Relaxed crystal structures

Au2SnSeS2 (Cmc21), relaxed in r2SCAN+rVV10:
{"group": "Cmc2_1", "cell": {"a": 11.535, "b": 8.091, "c": 6.591}, "sites": [["Au", "8b", 0.1531, 0.0065, 0], ["Sn", "4a", 0, 0.3481, 0.3374], ["Se", "4a", 0, 0.3516, 0.7274], ["S", "8b", 0.1764, 0.1964, 0.2566]]}

Au2GeSeS2 (Cmc21), relaxed in r2SCAN+rVV10:
{"group": "Cmc2_1", "cell": {"a": 11.236, "b": 7.951, "c": 6.338}, "sites": [["Au", "8b", 0.1425, 0.0074, 0], ["Ge", "4a", 0, 0.3531, 0.3296], ["Se", "4a", 0, 0.3667, 0.7085], ["S", "8b", 0.167, 0.2094, 0.2585]]}
